Relaxed structures from a DFT study of these cases:
- the reaction Al(Me2amd)2* + F* + H(Me2amd)(g) → Al(Me2amd)3* + HF(g) (Me2amd = N,N'-dimethylacetamidinate) at a top Al atom (originally bonded to 2 O and 2 F) on amorphous Al2O3 with 7.2 F per nm²
- the reaction Al(Me2amd)3* → Al vacancy + Al(Me2amd)3(g) (Me2amd = N,N'-dimethylacetamidinate) at a top Al atom (originally bonded to 2 O and 2 F) on amorphous Al2O3 with 7.2 F per nm²
- the reaction Al* + 3 F* → Al vacancy + AlF3(g) at a top Al atom (originally bonded to 2 O and 2 F) on amorphous Al2O3 with 7.2 F per nm²
- the reaction Al* + 3 F* + 3 H(Me2amd)(g) → Al vacancy + Al(Me2amd)3(g) + 3 HF(g) (Me2amd = N,N'-dimethylacetamidinate) at a top Al atom (originally bonded to 2 O and 2 F) on amorphous Al2O3 with 7.2 F per nm²
- a top Al atom (originally bonded to 2 O and 2 F) carrying 2 Me2amd (the surface has 2 F fewer; Me2amd = N,N'-dimethylacetamidinate) on amorphous Al2O3 with 7.2 F per nm²
- a top Al atom (originally bonded to 2 O and 2 F) carrying 3 Me2amd (the surface has 3 F fewer; Me2amd = N,N'-dimethylacetamidinate) on amorphous Al2O3 with 7.2 F per nm²

They can include metastable forms and reference structures, such as a clean host or a free molecule. Learned potentials proposed many of the starting structures, and made any amorphous part.

A slab (Al36C12F5H33N6O53), relaxed in r2SCAN+rVV10 with the first 52 atoms held:
145
Lattice="10.3634 0 0 -0.0736 10.699 0 0 0 30" pbc="T T F"
H 0.559 4.656 6
H 9.607 0.713 6.199
H 5.632 10.403 6.731
O 0.467 5.129 6.829
O 9.748 10.666 6.761
H 9.216 6.821 7.071
O 5.081 10.394 7.52
H 5.85 3.325 7.611
H 1.074 0.032 7.696
O 8.667 6.339 7.703
O 9.895 2.857 7.856
O 7.309 9.059 7.923
O 7.394 1.112 8.008
O 5.21 2.731 8.013
O 2.407 3.369 8.13
Al 9.449 4.684 8.081
Al 1.776 5.05 8.104
O 2.843 6.349 8.106
Al 8.641 10.293 8.097
O 1.708 0.529 8.281
Al 1.059 2.227 8.485
Al 5.694 1.061 8.626
O 7.882 4.029 8.639
O 9.609 8.793 8.656
Al 8.473 2.212 8.85
Al 5.698 9.097 8.78
Al 8.071 7.672 8.858
O 3.776 9.044 9.201
Al 3.864 3.176 9.336
O 0.419 4.942 9.326
O 9.387 0.712 9.424
Al 3.141 7.388 9.432
O 4.031 1.361 9.509
O 6.329 7.542 9.528
Al 2.936 10.63 9.5
O 5.972 10.427 9.972
Al 6.879 4.149 10.114
O 0.801 2.328 10.245
O 5.134 4.168 10.174
Al 10.305 8.272 10.16
O 1.593 7.613 10.329
O 9.011 7.104 10.36
O 7.605 2.534 10.503
O 2.728 4.054 10.619
Al 0.226 0.58 10.739
O 4.096 6.629 10.674
Al 0.954 4.024 10.781
O 1.936 10.629 10.955
O 7.274 5.504 11.122
Al 5.875 6.843 11.183
O 9.971 9.604 11.252
Al 4.009 4.947 11.604
Al 8.888 5.878 11.66
Al 5.909 10.095 11.662
O 10.034 4.475 11.907
Al 1.997 7.369 12.042
Al 8.061 1.83 12.083
O 9.794 1.307 12.22
O 6.349 8.415 12.166
O 2.386 5.77 12.426
O 4.418 10.63 12.525
O 6.979 0.53 12.574
O 5.285 5.856 12.571
O 0.333 7.535 12.705
Al 2.612 10.484 12.681
Al 10.022 9.211 12.948
O 2.798 8.587 13.088
O 2.347 1.588 13.152
O 3.734 3.96 13.201
O 8.013 3.13 13.254
Al 0.633 1.347 13.55
O 8.709 5.901 13.466
O 0.881 10.298 13.612
Al 9.601 4.111 13.756
Al 6.99 8.563 13.936
Al 5.529 0.447 13.979
Al 2.44 4.965 14.019
O 8.763 8.619 13.954
Al 3.673 2.429 14.072
O 5.49 2.207 14.185
Al 5.21 5.891 14.28
Al 10.125 6.81 14.274
O 0.684 5.219 14.363
O -0.002 2.597 14.56
Al 6.944 3.099 14.701
O 6.525 7.051 14.747
Al 2.839 7.924 14.744
O 6.116 9.79 14.746
O 3.524 6.281 14.814
F 3.842 0.74 14.916
Al 7.724 5.731 15.042
O 6.218 4.675 15.064
F 1.118 7.679 15.161
F 2.739 3.455 15.276
O 8.674 4.244 15.372
F 9.067 6.733 15.78
O 7.66 2.042 15.953
F 3.29 8.891 15.992
H 1.655 0.251 16.14
Al 9.364 2.631 16.092
H 1.487 1.945 16.581
H 0.496 4.942 16.62
N 10.048 0.896 16.726
C 1.144 0.939 16.823
H 0.806 9.299 17.007
H 9.675 8.381 17.141
H 7.162 8.647 17.091
C 9.379 10.501 17.212
H 4.835 9.894 17.28
H 3.579 0.285 17.458
C 10.198 9.269 17.485
N 8.087 10.507 17.52
Al 7.241 1.51 17.591
H 3.146 3.035 17.715
N 9.857 3.502 17.733
C 0.357 4.677 17.666
H 5.273 5.076 17.711
H 1.488 0.716 17.838
C 7.459 9.265 17.947
C 4.43 10.662 17.931
N 5.454 1.046 18.047
N 6.074 3.142 18.033
H 1.349 4.491 18.093
H 7.001 4.985 18.064
C 5.072 2.32 18.239
H 10.283 5.547 18.169
C 6.028 4.55 18.309
H 6.556 9.5 18.504
C 3.691 2.743 18.617
H 8.1 8.673 18.605
H -0.008 9.16 18.564
C 9.451 3.045 18.916
H 4.19 10.209 18.904
N 8.497 2.129 18.974
H 3.142 1.94 19.104
H 3.729 3.613 19.273
H 5.834 4.772 19.368
H 0.546 4.205 20.014
H 7.31 0.872 20.137
C 10.061 3.553 20.193
C 8.169 1.534 20.261
H 8.989 0.928 20.663
H 0.027 2.715 20.81
H 9.32 4.104 20.778
H 7.896 2.28 21.015

A slab (Al36C12F5H33N6O53), relaxed in r2SCAN+rVV10 with the first 52 atoms held:
145
Lattice="10.3634 0 0 -0.0736 10.699 0 0 0 30" pbc="T T F"
H 0.559 4.656 6
H 9.607 0.713 6.199
H 5.632 10.403 6.731
O 0.467 5.129 6.829
O 9.748 10.666 6.761
H 9.216 6.821 7.071
O 5.081 10.394 7.52
H 5.85 3.325 7.611
H 1.074 0.032 7.696
O 8.667 6.339 7.703
O 9.895 2.857 7.856
O 7.309 9.059 7.923
O 7.394 1.112 8.008
O 5.21 2.731 8.013
O 2.407 3.369 8.13
Al 9.449 4.684 8.081
Al 1.776 5.05 8.104
O 2.843 6.349 8.106
Al 8.641 10.293 8.097
O 1.708 0.529 8.281
Al 1.059 2.227 8.485
Al 5.694 1.061 8.626
O 7.882 4.029 8.639
O 9.609 8.793 8.656
Al 8.473 2.212 8.85
Al 5.698 9.097 8.78
Al 8.071 7.672 8.858
O 3.776 9.044 9.201
Al 3.864 3.176 9.336
O 0.419 4.942 9.326
O 9.387 0.712 9.424
Al 3.141 7.388 9.432
O 4.031 1.361 9.509
O 6.329 7.542 9.528
Al 2.936 10.63 9.5
O 5.972 10.427 9.972
Al 6.879 4.149 10.114
O 0.801 2.328 10.245
O 5.134 4.168 10.174
Al 10.305 8.272 10.16
O 1.593 7.613 10.329
O 9.011 7.104 10.36
O 7.605 2.534 10.503
O 2.728 4.054 10.619
Al 0.226 0.58 10.739
O 4.096 6.629 10.674
Al 0.954 4.024 10.781
O 1.936 10.629 10.955
O 7.274 5.504 11.122
Al 5.875 6.843 11.183
O 9.971 9.604 11.252
Al 4.009 4.947 11.604
Al 8.889 5.876 11.662
Al 5.903 10.096 11.66
O 10.038 4.474 11.912
Al 2.001 7.376 12.046
Al 8.061 1.829 12.082
O 9.792 1.305 12.221
O 6.341 8.415 12.16
O 2.39 5.779 12.431
O 4.409 10.641 12.511
O 6.972 0.536 12.568
O 5.287 5.855 12.57
O 0.339 7.54 12.719
Al 2.607 10.487 12.681
Al 10.018 9.212 12.95
O 2.808 8.594 13.09
O 2.335 1.591 13.152
O 8.013 3.134 13.25
O 3.728 3.958 13.196
O 8.724 5.905 13.469
Al 0.626 1.34 13.556
O 0.881 10.294 13.615
Al 9.606 4.103 13.765
Al 6.983 8.572 13.927
O 8.747 8.651 13.947
Al 5.515 0.456 13.962
Al 2.452 4.968 14.021
Al 3.659 2.431 14.072
O 5.474 2.214 14.162
Al 5.222 5.902 14.277
Al 10.155 6.79 14.283
O 0.697 5.203 14.372
O 10.344 2.576 14.578
Al 6.923 3.105 14.677
O 6.537 7.057 14.745
Al 2.873 7.935 14.747
O 6.084 9.789 14.718
O 3.54 6.283 14.814
F 3.833 0.747 14.919
O 6.227 4.683 15.049
Al 7.738 5.737 15.039
F 1.153 7.672 15.166
F 2.738 3.455 15.279
O 8.682 4.248 15.378
F 9.091 6.746 15.777
O 7.616 2.046 15.93
F 3.357 8.885 15.999
Al 9.322 2.607 16.093
H 1.571 0.057 16.365
H 1.465 1.807 16.498
H 0.567 4.806 16.688
N 9.979 0.862 16.752
H 0.375 8.961 16.79
C 1.071 0.871 16.898
H 7.689 8.427 16.998
H 6.226 9.357 17.124
C 9.262 10.479 17.206
H 3.861 10.494 17.379
N 7.946 10.494 17.396
Al 7.151 1.511 17.562
H 5.366 5.177 17.628
C 7.22 9.24 17.552
C 10.08 9.279 17.595
C 0.273 4.622 17.72
N 9.757 3.459 17.758
H 1.379 0.814 17.95
N 6.049 3.192 17.94
H 7.099 4.963 17.881
H 9.468 8.438 17.9
H 2.955 2.675 18.002
H 10.139 5.533 18.078
N 5.374 1.124 18.176
C 6.113 4.605 18.191
C 4.39 0.073 18.331
C 5.045 2.423 18.291
H 1.182 4.473 18.31
H 0.362 9.557 18.434
H 7.128 8.938 18.605
H 4.789 9.88 18.74
C 3.711 2.912 18.753
C 9.326 3.007 18.933
H 3.723 3.99 18.897
H 3.597 0.369 19.024
N 8.401 2.059 18.974
H 6.002 4.853 19.256
H 3.413 2.427 19.685
H 7.538 0.49 20.029
H 9.893 4.677 20.141
C 8.097 1.403 20.239
C 9.905 3.588 20.194
H 0.589 3.293 20.303
H 8.996 1.111 20.79
H 7.472 2.021 20.896
H 9.362 3.28 21.081

A slab (Al36C12F5H33N6O53), relaxed in r2SCAN+rVV10 with the first 52 atoms held:
145
Lattice="10.3634 0 0 -0.0736 10.699 0 0 0 30" pbc="T T F"
H 0.559 4.656 6
H 9.607 0.713 6.199
H 5.632 10.403 6.731
O 0.467 5.129 6.829
O 9.748 10.666 6.761
H 9.216 6.821 7.071
O 5.081 10.394 7.52
H 5.85 3.325 7.611
H 1.074 0.032 7.696
O 8.667 6.339 7.703
O 9.895 2.857 7.856
O 7.309 9.059 7.923
O 7.394 1.112 8.008
O 5.21 2.731 8.013
O 2.407 3.369 8.13
Al 9.449 4.684 8.081
Al 1.776 5.05 8.104
O 2.843 6.349 8.106
Al 8.641 10.293 8.097
O 1.708 0.529 8.281
Al 1.059 2.227 8.485
Al 5.694 1.061 8.626
O 7.882 4.029 8.639
O 9.609 8.793 8.656
Al 8.473 2.212 8.85
Al 5.698 9.097 8.78
Al 8.071 7.672 8.858
O 3.776 9.044 9.201
Al 3.864 3.176 9.336
O 0.419 4.942 9.326
O 9.387 0.712 9.424
Al 3.141 7.388 9.432
O 4.031 1.361 9.509
O 6.329 7.542 9.528
Al 2.936 10.63 9.5
O 5.972 10.427 9.972
Al 6.879 4.149 10.114
O 0.801 2.328 10.245
O 5.134 4.168 10.174
Al 10.305 8.272 10.16
O 1.593 7.613 10.329
O 9.011 7.104 10.36
O 7.605 2.534 10.503
O 2.728 4.054 10.619
Al 0.226 0.58 10.739
O 4.096 6.629 10.674
Al 0.954 4.024 10.781
O 1.936 10.629 10.955
O 7.274 5.504 11.122
Al 5.875 6.843 11.183
O 9.971 9.604 11.252
Al 4.009 4.947 11.604
Al 8.889 5.875 11.666
Al 5.895 10.098 11.66
O 10.029 4.46 11.916
Al 2.008 7.375 12.049
Al 8.051 1.831 12.089
O 9.785 1.321 12.218
O 6.33 8.421 12.161
O 2.385 5.769 12.426
O 4.405 10.652 12.513
O 6.961 0.537 12.574
O 5.286 5.86 12.573
O 0.344 7.53 12.732
Al 2.6 10.491 12.675
Al 10.019 9.199 12.939
O 2.323 1.608 13.141
O 2.814 8.587 13.101
O 3.751 3.961 13.196
O 7.998 3.107 13.289
O 8.726 5.915 13.47
O 0.892 10.296 13.548
Al 0.617 1.346 13.554
Al 9.592 4.081 13.776
Al 6.979 8.585 13.929
O 8.736 8.69 13.938
Al 5.519 0.456 13.969
Al 2.452 4.958 14.012
Al 3.668 2.423 14.052
O 5.488 2.209 14.21
Al 5.217 5.908 14.282
Al 10.175 6.761 14.294
O 0.698 5.173 14.374
O 10.295 2.526 14.633
Al 6.927 3.119 14.743
O 6.531 7.07 14.737
O 6.083 9.795 14.737
O 3.528 6.284 14.817
Al 2.862 7.942 14.765
F 3.815 0.737 14.894
Al 7.736 5.763 15.043
O 6.221 4.704 15.085
F 2.687 3.417 15.223
F 1.143 7.669 15.189
O 8.675 4.273 15.361
H 1.285 0.749 15.817
F 9.1 6.761 15.778
H 0.002 10.143 15.752
F 3.326 8.912 16.013
O 7.582 2.204 16.153
Al 9.332 2.701 16.198
C 0.577 0.163 16.404
H 1.345 3.557 17.037
N 9.989 1.046 17.055
H 3.5 4.019 17.094
H 5.378 9.729 17.09
H 1.12 10.296 17.099
H 3.229 0.305 17.314
H 0.906 5.231 17.288
H 2.622 1.952 17.592
H 4.92 4.93 17.566
N 9.769 3.781 17.737
C 0.793 4.22 17.7
Al 7.013 2.258 17.838
N 5.15 2.89 17.781
C 4.312 4.061 17.817
C 3.301 1.185 17.954
C 4.714 1.645 17.967
C 5.584 10.091 18.102
C 9.458 0.616 18.197
N 5.744 0.832 18.159
H 9.878 9.236 18.164
H 6.551 9.682 18.405
C 8.925 4.361 18.572
N 8.433 1.26 18.734
N 7.664 3.927 18.67
H 1.272 4.18 18.683
H 3.874 4.238 18.811
H 4.821 9.694 18.782
C 9.929 10.074 18.862
H 2.997 0.894 18.965
H 10.229 6.03 18.966
H 0.615 10.192 19.144
C 9.389 5.514 19.422
H 6.504 5.557 19.438
H 8.586 6.231 19.574
C 6.828 4.541 19.696
H 9.36 9.81 19.747
H 5.928 3.942 19.818
C 8.085 1.02 20.128
H 7.536 0.085 20.286
H 9.704 5.163 20.41
H 7.43 1.828 20.466
H 7.33 4.585 20.668
H 8.961 1.029 20.783
